Relaxed surfaces of SrV4O8 (C2/m)

Miller indices refer to the conventional cell with roughly a = 10.5 Å, b = 5.9 Å, c = 7.8 Å, beta = 129.7°. A slab's termination, or an adsorbate's site, needn't be the most stable one. Unless it was free, the lattice is the bulk crystal's, which may come from another functional.

A (001) slab with OH added as an adsorbate (1 H, 33 O, 4 Sr and 16 V atoms, net moment 23 μB), relaxed in r2SCAN with the first 35 atoms held:
54
Lattice="5.781 0 0 -0.1168 10.0795 0 0 0 27.312" pbc="T T F"
Sr 5.363 9.829 6.886
O 4.147 4.104 8.318
O 5.48 6.729 8.281
O 2.596 1.477 8.356
O 5.539 1.453 8.448
O 1.277 4.097 8.441
O 2.635 6.648 8.374
O 1.093 9.211 8.503
O 4.077 9.168 8.624
V 4.043 2.441 9.227
V 1.111 7.397 9.238
V 2.763 4.985 9.344
V 5.588 4.978 9.332
V 1.285 2.435 9.408
V 4.048 7.396 9.525
V 2.547 9.999 9.612
V 5.536 10.026 9.857
O 5.544 3.241 10.321
O 2.739 3.285 10.411
O 1.243 5.806 10.378
O 4.156 5.768 10.479
O 5.57 8.236 10.548
O 2.539 8.258 10.452
O 4.077 0.837 10.567
O 1.22 0.842 10.674
Sr 4.207 2.656 12.385
Sr 1.225 7.287 12.427
O 4.211 9.101 14.138
O 1.354 9.106 14.245
O 5.642 1.707 14.264
O 1.275 4.175 14.333
O 2.893 1.685 14.36
O 4.188 4.137 14.434
O 2.692 6.658 14.401
O 5.668 6.702 14.491
V 5.562 10.02 15.015
V 2.776 10.031 15.189
V 1.347 2.513 15.313
V 2.695 4.968 15.434
V 4.173 7.494 15.371
V 5.663 4.943 15.478
V 4.263 2.523 15.608
V 1.326 7.545 15.635
O 1.338 0.765 16.155
O 4.324 0.744 16.283
O 4.2 5.818 16.335
O 2.754 3.272 16.42
O 2.823 8.424 16.371
O 5.67 8.482 16.364
O 5.694 3.231 16.502
O 1.298 5.846 16.455
Sr 0.152 0.141 18.277
O 1.714 0.037 19.777
H 2.074 10.051 20.603

A (001) slab (32 O, 4 Sr and 16 V atoms, net moment 24 μB), relaxed in r2SCAN with the first 35 atoms held:
52
Lattice="5.781 0 0 -0.1168 10.0795 0 0 0 27.312" pbc="T T F"
Sr 5.363 9.829 6.886
O 4.147 4.104 8.318
O 5.48 6.729 8.281
O 2.596 1.477 8.356
O 5.539 1.453 8.448
O 1.277 4.097 8.441
O 2.635 6.648 8.374
O 1.093 9.211 8.503
O 4.077 9.168 8.624
V 4.043 2.441 9.227
V 1.111 7.397 9.238
V 2.763 4.985 9.344
V 5.588 4.978 9.332
V 1.285 2.435 9.408
V 4.048 7.396 9.525
V 2.547 9.999 9.612
V 5.536 10.026 9.857
O 5.544 3.241 10.321
O 2.739 3.285 10.411
O 1.243 5.806 10.378
O 4.156 5.768 10.479
O 5.57 8.236 10.548
O 2.539 8.258 10.452
O 4.077 0.837 10.567
O 1.22 0.842 10.674
Sr 4.207 2.656 12.385
Sr 1.225 7.287 12.427
O 4.211 9.101 14.138
O 1.354 9.106 14.245
O 5.642 1.707 14.264
O 1.275 4.175 14.333
O 2.893 1.685 14.36
O 4.188 4.137 14.434
O 2.692 6.658 14.401
O 5.668 6.702 14.491
V 5.559 9.996 14.955
V 2.768 10.023 15.201
V 1.384 2.548 15.286
V 4.146 7.508 15.404
V 2.669 4.958 15.471
V 5.623 4.964 15.48
V 4.322 2.545 15.574
V 1.389 7.501 15.583
O 1.354 0.776 16.187
O 4.34 0.731 16.31
O 2.798 3.296 16.438
O 4.154 5.847 16.372
O 5.675 8.489 16.363
O 5.735 3.213 16.53
O 1.284 5.839 16.493
O 2.833 8.467 16.457
Sr 0.07 0.111 17.926

A (001) slab (32 O, 4 Sr and 16 V atoms, net moment 24 μB), relaxed in HSE06+D4 with the first 35 atoms held:
52
Lattice="5.781 0 0 -0.1168 10.0795 0 0 0 27.312" pbc="T T F"
Sr 5.363 9.829 6.886
O 4.147 4.104 8.318
O 5.48 6.729 8.281
O 2.596 1.477 8.356
O 5.539 1.453 8.448
O 1.277 4.097 8.441
O 2.635 6.648 8.374
O 1.093 9.211 8.503
O 4.077 9.168 8.624
V 4.043 2.441 9.227
V 1.111 7.397 9.238
V 2.763 4.985 9.344
V 5.588 4.978 9.332
V 1.285 2.435 9.408
V 4.048 7.396 9.525
V 2.547 9.999 9.612
V 5.536 10.026 9.857
O 5.544 3.241 10.321
O 2.739 3.285 10.411
O 1.243 5.806 10.378
O 4.156 5.768 10.479
O 5.57 8.236 10.548
O 2.539 8.258 10.452
O 4.077 0.837 10.567
O 1.22 0.842 10.674
Sr 4.207 2.656 12.385
Sr 1.225 7.287 12.427
O 4.211 9.101 14.138
O 1.354 9.106 14.245
O 5.642 1.707 14.264
O 1.275 4.175 14.333
O 2.893 1.685 14.36
O 4.188 4.137 14.434
O 2.692 6.658 14.401
O 5.668 6.702 14.491
V 5.525 9.967 14.933
V 2.742 10.027 15.209
V 1.393 2.459 15.289
V 2.639 4.905 15.389
V 4.14 7.421 15.369
V 4.318 2.547 15.543
V 5.617 4.99 15.485
V 1.351 7.511 15.6
O 1.299 0.717 16.217
O 4.351 0.743 16.267
O 4.085 5.836 16.347
O 5.608 8.497 16.342
O 2.825 3.31 16.411
O 2.929 8.416 16.366
O 5.671 3.17 16.475
O 1.322 5.79 16.451
Sr 5.755 0.071 17.911

A (001) slab (32 O, 4 Sr and 16 V atoms, net moment 24 μB), relaxed in r2SCAN+U:
52
Lattice="5.832 0 0 -0.2069 10.218 0 0 0 27.2832" pbc="T T F"
Sr 5.619 10.171 6.852
O 4.244 4.241 8.312
O 5.644 6.91 8.338
O 2.95 1.593 8.403
O 5.79 1.625 8.404
O 1.416 4.254 8.414
O 2.705 6.837 8.357
O 1.218 9.399 8.461
O 4.288 9.413 8.55
V 4.244 2.578 9.211
V 1.193 7.588 9.218
V 2.796 5.154 9.308
V 1.406 2.579 9.396
V 5.688 5.079 9.359
V 4.141 7.653 9.505
V 2.721 10.174 9.567
V -0.197 10.213 9.826
O 5.629 3.347 10.352
O 2.885 3.415 10.371
O 4.18 5.879 10.374
O 1.328 5.994 10.357
O 1.373 0.892 10.52
O 2.622 8.439 10.453
O -0.144 8.461 10.545
O 4.339 0.898 10.576
Sr 4.243 2.724 12.37
Sr 1.321 7.469 12.411
O 5.708 1.733 14.236
O 1.225 9.295 14.205
O 2.942 1.755 14.328
O 4.192 9.301 14.261
O 4.235 4.2 14.423
O 1.383 4.316 14.408
O -0.065 6.848 14.43
O 2.679 6.779 14.412
V 5.554 10.198 14.955
V 2.843 0.019 15.214
V 1.422 2.541 15.276
V 5.707 5.115 15.423
V 4.158 7.615 15.387
V 2.767 5.041 15.473
V 4.369 2.607 15.563
V 1.319 7.616 15.571
O 1.277 0.78 16.231
O 4.345 0.795 16.32
O 5.751 3.283 16.442
O 2.857 3.357 16.424
O 4.148 5.939 16.368
O 2.614 8.6 16.379
O 5.606 8.569 16.379
O 1.32 5.953 16.47
Sr 5.776 0.026 17.93

A (001) slab with H2O added as an adsorbate (2 H, 33 O, 4 Sr and 16 V atoms, net moment 24 μB), relaxed in r2SCAN+U with the first 17 atoms held:
55
Lattice="5.832 0 0 -0.2069 10.218 0 0 0 27.2832" pbc="T T F"
Sr 5.619 10.171 6.852
O 4.244 4.241 8.312
O 5.644 6.91 8.338
O 2.95 1.593 8.403
O 5.79 1.625 8.404
O 1.416 4.254 8.414
O 2.705 6.837 8.357
O 1.218 9.399 8.461
O 4.288 9.413 8.55
V 4.244 2.578 9.211
V 1.193 7.588 9.218
V 2.796 5.154 9.308
V 1.406 2.579 9.396
V 5.688 5.079 9.359
V 4.141 7.653 9.505
V 2.721 10.174 9.567
V -0.197 10.213 9.826
O 5.63 3.346 10.352
O 2.887 3.413 10.373
O 4.181 5.88 10.372
O 1.329 5.995 10.357
O 1.372 0.893 10.522
O 2.621 8.44 10.453
O -0.145 8.462 10.544
O 4.338 0.894 10.577
Sr 4.272 2.692 12.376
Sr 1.301 7.483 12.409
O 1.196 9.254 14.247
O 2.907 1.792 14.315
O 5.701 1.756 14.308
O 4.214 9.37 14.295
O 4.186 4.205 14.402
O 1.344 4.366 14.407
O -0.094 6.827 14.391
O 2.662 6.844 14.405
V 2.821 0.038 15.107
V 5.804 0.017 15.161
V 1.396 2.584 15.302
V 4.178 7.664 15.299
V 2.756 5.075 15.423
V 5.638 5.136 15.388
V 4.349 2.617 15.586
V 1.253 7.602 15.594
O 1.32 0.806 16.264
O 4.304 0.815 16.319
O 4.117 5.999 16.341
O 2.823 3.399 16.414
O 5.715 3.36 16.431
O 2.666 8.625 16.365
O 5.602 8.58 16.419
O 1.274 6.023 16.458
H 1.732 0.608 17.69
Sr 4.067 9.49 18.033
O 2.068 0.513 18.664
H 2.117 1.436 18.938

A (001) slab with H2O added as an adsorbate (2 H, 33 O, 4 Sr and 16 V atoms, net moment 24 μB), relaxed in r2SCAN+U with the first 17 atoms held:
55
Lattice="5.832 0 0 -0.2069 10.218 0 0 0 27.2832" pbc="T T F"
Sr 5.619 10.171 6.852
O 4.244 4.241 8.312
O 5.644 6.91 8.338
O 2.95 1.593 8.403
O 5.79 1.625 8.404
O 1.416 4.254 8.414
O 2.705 6.837 8.357
O 1.218 9.399 8.461
O 4.288 9.413 8.55
V 4.244 2.578 9.211
V 1.193 7.588 9.218
V 2.796 5.154 9.308
V 1.406 2.579 9.396
V 5.688 5.079 9.359
V 4.141 7.653 9.505
V 2.721 10.174 9.567
V -0.197 10.213 9.826
O 5.63 3.344 10.353
O 2.889 3.411 10.374
O 4.181 5.881 10.371
O 1.328 5.997 10.358
O 1.371 0.891 10.524
O 2.619 8.44 10.452
O -0.148 8.462 10.542
O 4.338 0.893 10.576
Sr 4.281 2.664 12.389
Sr 1.287 7.512 12.398
O 4.173 9.374 14.081
O 2.9 1.779 14.346
O 1.194 9.241 14.286
O 5.697 1.733 14.36
O 4.182 4.179 14.412
O 1.324 4.38 14.423
O 2.625 6.837 14.372
O 5.686 6.826 14.377
V 2.852 0.007 15.112
V 5.451 10.121 15.112
V 4.153 7.664 15.191
V 1.382 2.576 15.331
V 2.753 5.058 15.426
V 5.632 5.136 15.402
V 4.339 2.592 15.604
V 1.234 7.594 15.6
O 1.337 0.754 16.264
O 4.314 0.764 16.312
O 4.096 5.97 16.303
O 2.749 8.583 16.315
O 2.805 3.4 16.414
O 5.7 3.358 16.44
O 5.529 8.567 16.354
O 1.287 6.063 16.489
H 1.545 0.537 17.269
Sr 3.969 9.486 18.131
O 1.976 0.146 18.649
H 1.866 0.967 19.136

A (001) slab with H2O added as an adsorbate (2 H, 33 O, 4 Sr and 16 V atoms, net moment 24 μB), relaxed in r2SCAN+U with the first 17 atoms held:
55
Lattice="5.832 0 0 -0.2069 10.218 0 0 0 27.2832" pbc="T T F"
Sr 5.619 10.171 6.852
O 4.244 4.241 8.312
O 5.644 6.91 8.338
O 2.95 1.593 8.403
O 5.79 1.625 8.404
O 1.416 4.254 8.414
O 2.705 6.837 8.357
O 1.218 9.399 8.461
O 4.288 9.413 8.55
V 4.244 2.578 9.211
V 1.193 7.588 9.218
V 2.796 5.154 9.308
V 1.406 2.579 9.396
V 5.688 5.079 9.359
V 4.141 7.653 9.505
V 2.721 10.174 9.567
V -0.197 10.213 9.826
O 5.63 3.346 10.352
O 2.887 3.414 10.372
O 4.181 5.881 10.373
O 1.329 5.996 10.359
O 1.372 0.891 10.522
O 2.621 8.439 10.453
O -0.145 8.46 10.544
O 4.338 0.895 10.574
Sr 4.26 2.687 12.385
Sr 1.304 7.488 12.4
O 1.304 9.325 14.2
O 4.122 9.443 14.208
O 2.899 1.812 14.322
O 5.694 1.841 14.327
O 4.179 4.248 14.401
O -0.097 6.874 14.396
O 2.63 6.872 14.405
O 1.334 4.451 14.488
V 2.772 0.053 15.054
V 5.793 0.065 15.154
V 4.158 7.761 15.199
V 1.354 2.66 15.32
V 5.624 5.206 15.421
V 2.827 5.138 15.453
V 4.334 2.643 15.596
V 1.252 7.573 15.656
O 1.412 0.897 16.237
O 4.258 0.846 16.295
O 5.599 8.638 16.35
O 2.701 8.67 16.338
O 2.805 3.453 16.407
O 4.122 6.08 16.368
O 5.639 3.463 16.467
O 1.298 6.101 16.571
H 1.757 0.658 17.647
Sr 4.068 9.531 18.007
O 2.058 0.518 18.638
H 2.09 1.425 18.959

A (001) slab (32 O, 4 Sr and 16 V atoms, net moment 24 μB), relaxed in r2SCAN+U with the first 17 atoms held:
52
Lattice="5.832 0 0 -0.2069 10.218 0 0 0 27.2832" pbc="T T F"
Sr 5.619 10.171 6.852
O 4.244 4.241 8.312
O 5.644 6.91 8.338
O 2.95 1.593 8.403
O 5.79 1.625 8.404
O 1.416 4.254 8.414
O 2.705 6.837 8.357
O 1.218 9.399 8.461
O 4.288 9.413 8.55
V 4.244 2.578 9.211
V 1.193 7.588 9.218
V 2.796 5.154 9.308
V 1.406 2.579 9.396
V 5.688 5.079 9.359
V 4.141 7.653 9.505
V 2.721 10.174 9.567
V -0.197 10.213 9.826
O 5.629 3.345 10.353
O 2.887 3.413 10.372
O 4.181 5.881 10.373
O 1.329 5.996 10.358
O 1.372 0.891 10.522
O 2.621 8.439 10.452
O -0.146 8.461 10.544
O 4.338 0.894 10.575
Sr 4.256 2.678 12.392
Sr 1.302 7.491 12.395
O 1.302 9.324 14.197
O 5.702 1.842 14.331
O 4.14 9.45 14.262
O 2.902 1.818 14.352
O 4.186 4.241 14.404
O -0.085 6.863 14.386
O 2.637 6.875 14.397
O 1.344 4.438 14.498
V 2.752 0.058 15.092
V 0.002 0.085 15.16
V 4.159 7.754 15.19
V 1.36 2.642 15.374
V 5.63 5.2 15.42
V 2.826 5.12 15.451
V 4.341 2.641 15.603
V 1.26 7.552 15.642
O 1.397 0.893 16.253
O 4.276 0.851 16.326
O 2.825 3.465 16.427
O 4.13 6.089 16.354
O 5.616 8.614 16.353
O 2.685 8.664 16.362
O 5.643 3.468 16.479
O 1.303 6.089 16.572
Sr 4.141 9.474 17.914

A (001) slab with NH3 added as an adsorbate (3 H, 1 N, 32 O, 4 Sr and 16 V atoms, net moment 24 μB), relaxed in r2SCAN+U with the first 17 atoms held:
56
Lattice="5.832 0 0 -0.2069 10.218 0 0 0 27.2832" pbc="T T F"
Sr 5.619 10.171 6.852
O 4.244 4.241 8.312
O 5.644 6.91 8.338
O 2.95 1.593 8.403
O 5.79 1.625 8.404
O 1.416 4.254 8.414
O 2.705 6.837 8.357
O 1.218 9.399 8.461
O 4.288 9.413 8.55
V 4.244 2.578 9.211
V 1.193 7.588 9.218
V 2.796 5.154 9.308
V 1.406 2.579 9.396
V 5.688 5.079 9.359
V 4.141 7.653 9.505
V 2.721 10.174 9.567
V -0.197 10.213 9.826
O 5.626 3.343 10.353
O 2.886 3.412 10.372
O 4.181 5.881 10.371
O 1.329 5.998 10.358
O 1.372 0.891 10.523
O 2.621 8.44 10.454
O -0.146 8.461 10.545
O 4.337 0.891 10.576
Sr 4.249 2.674 12.393
Sr 1.3 7.51 12.395
O 2.869 1.74 14.341
O 5.639 1.699 14.321
O -0.124 6.772 14.33
O 1.202 9.196 14.295
O 4.204 9.345 14.317
O 4.178 4.188 14.403
O 1.185 4.303 14.442
O 2.655 6.796 14.393
V 4.205 7.577 15.233
V 2.648 10.186 15.195
V 5.607 10.214 15.203
V 1.313 2.489 15.335
V 5.597 5.098 15.319
V 2.688 5.095 15.467
V 4.234 2.559 15.592
V 1.284 7.586 15.592
O 1.326 0.7 16.288
O 4.307 0.789 16.388
O 5.615 3.332 16.391
O 2.716 3.359 16.397
O 4.234 5.873 16.388
O 2.756 8.509 16.412
O 5.591 8.497 16.403
O 1.165 6.054 16.495
Sr 4.193 9.341 18.04
H 3.937 6.437 18.126
H 2.513 6.734 18.754
N 3.5 6.89 18.95
H 3.717 6.294 19.741

A (001) slab with NH3 added as an adsorbate (3 H, 1 N, 32 O, 4 Sr and 16 V atoms, net moment 24 μB), relaxed in r2SCAN+U with the first 17 atoms held:
56
Lattice="5.832 0 0 -0.2069 10.218 0 0 0 27.2832" pbc="T T F"
Sr 5.619 10.171 6.852
O 4.244 4.241 8.312
O 5.644 6.91 8.338
O 2.95 1.593 8.403
O 5.79 1.625 8.404
O 1.416 4.254 8.414
O 2.705 6.837 8.357
O 1.218 9.399 8.461
O 4.288 9.413 8.55
V 4.244 2.578 9.211
V 1.193 7.588 9.218
V 2.796 5.154 9.308
V 1.406 2.579 9.396
V 5.688 5.079 9.359
V 4.141 7.653 9.505
V 2.721 10.174 9.567
V -0.197 10.213 9.826
O 5.629 3.345 10.354
O 2.889 3.412 10.374
O 4.181 5.881 10.372
O 1.328 5.995 10.356
O 1.372 0.891 10.522
O 2.621 8.439 10.452
O -0.147 8.461 10.543
O 4.339 0.894 10.578
Sr 4.276 2.682 12.403
Sr 1.293 7.487 12.384
O 1.198 9.24 14.241
O 5.699 1.715 14.335
O 2.91 1.761 14.341
O 2.661 6.741 14.347
O 4.183 9.344 14.312
O 1.378 4.275 14.432
O -0.071 6.797 14.373
O 4.254 4.163 14.46
V 2.814 0.02 15.134
V 4.133 7.614 15.201
V 5.621 10.215 15.197
V 1.411 2.51 15.364
V 2.761 4.99 15.448
V 5.713 5.12 15.439
V 1.286 7.593 15.53
V 4.389 2.568 15.636
O 1.316 0.748 16.292
O 4.147 5.968 16.334
O 4.299 0.766 16.352
O 5.576 8.482 16.375
O 2.639 8.556 16.366
O 2.855 3.343 16.458
O 5.734 3.327 16.478
O 1.337 5.944 16.484
Sr 4.142 9.31 17.996
H 3.773 6.426 18.112
H 2.32 6.79 18.61
N 3.293 6.914 18.888
H 3.423 6.329 19.706

A (001) slab with NH3 added as an adsorbate (3 H, 1 N, 32 O, 4 Sr and 16 V atoms, net moment 24 μB), relaxed in r2SCAN+U with the first 17 atoms held:
56
Lattice="5.832 0 0 -0.2069 10.218 0 0 0 27.2832" pbc="T T F"
Sr 5.619 10.171 6.852
O 4.244 4.241 8.312
O 5.644 6.91 8.338
O 2.95 1.593 8.403
O 5.79 1.625 8.404
O 1.416 4.254 8.414
O 2.705 6.837 8.357
O 1.218 9.399 8.461
O 4.288 9.413 8.55
V 4.244 2.578 9.211
V 1.193 7.588 9.218
V 2.796 5.154 9.308
V 1.406 2.579 9.396
V 5.688 5.079 9.359
V 4.141 7.653 9.505
V 2.721 10.174 9.567
V -0.197 10.213 9.826
O 5.628 3.344 10.353
O 2.887 3.413 10.372
O 4.18 5.882 10.372
O 1.329 5.997 10.359
O 1.372 0.891 10.523
O 2.622 8.44 10.452
O -0.144 8.461 10.545
O 4.338 0.892 10.575
Sr 4.256 2.669 12.391
Sr 1.311 7.504 12.396
O 1.271 9.326 14.208
O 4.122 9.462 14.263
O 2.866 1.843 14.358
O 5.671 1.846 14.351
O 4.194 4.251 14.373
O -0.092 6.863 14.358
O 2.643 6.878 14.416
O 1.233 4.462 14.52
V 2.729 0.064 15.105
V 5.81 0.094 15.178
V 4.172 7.767 15.187
V 5.544 5.168 15.343
V 1.304 2.661 15.406
V 2.775 5.177 15.479
V 4.248 2.622 15.601
V 1.249 7.569 15.64
O 1.37 0.903 16.264
O 4.232 0.854 16.323
O 2.679 8.662 16.347
O 2.765 3.487 16.442
O 4.263 6.086 16.379
O 5.603 8.627 16.353
O 5.553 3.488 16.455
O 1.247 6.123 16.585
Sr 4.114 9.447 17.981
H 3.882 6.547 18.171
H 2.415 6.865 18.685
N 3.388 7.027 18.941
H 3.554 6.47 19.771

A (001) slab (32 O, 4 Sr and 16 V atoms, net moment 24 μB), relaxed in r2SCAN+U with the first 17 atoms held:
52
Lattice="5.832 0 0 -0.2069 10.218 0 0 0 27.2832" pbc="T T F"
Sr 5.619 10.171 6.852
O 4.244 4.241 8.312
O 5.644 6.91 8.338
O 2.95 1.593 8.403
O 5.79 1.625 8.404
O 1.416 4.254 8.414
O 2.705 6.837 8.357
O 1.218 9.399 8.461
O 4.288 9.413 8.55
V 4.244 2.578 9.211
V 1.193 7.588 9.218
V 2.796 5.154 9.308
V 1.406 2.579 9.396
V 5.688 5.079 9.359
V 4.141 7.653 9.505
V 2.721 10.174 9.567
V -0.197 10.213 9.826
O 5.628 3.346 10.354
O 2.888 3.413 10.374
O 4.181 5.881 10.373
O 1.328 5.994 10.356
O 1.372 0.891 10.522
O 2.62 8.439 10.452
O -0.146 8.46 10.543
O 4.339 0.895 10.578
Sr 4.267 2.697 12.403
Sr 1.295 7.479 12.385
O 1.204 9.244 14.231
O 5.7 1.73 14.328
O 2.912 1.766 14.341
O 4.178 9.353 14.314
O -0.075 6.809 14.379
O 2.658 6.752 14.356
O 4.25 4.173 14.47
O 1.385 4.291 14.457
V 2.806 0.029 15.128
V 0.005 0.009 15.169
V 4.125 7.621 15.208
V 1.408 2.523 15.361
V 5.714 5.127 15.448
V 2.779 5.013 15.5
V 1.282 7.591 15.538
V 4.389 2.586 15.634
O 1.317 0.754 16.287
O 4.136 5.991 16.34
O 4.3 0.775 16.351
O 5.578 8.497 16.372
O 2.636 8.567 16.386
O 2.857 3.349 16.464
O 5.733 3.329 16.485
O 1.327 5.95 16.489
Sr 4.16 9.363 17.928
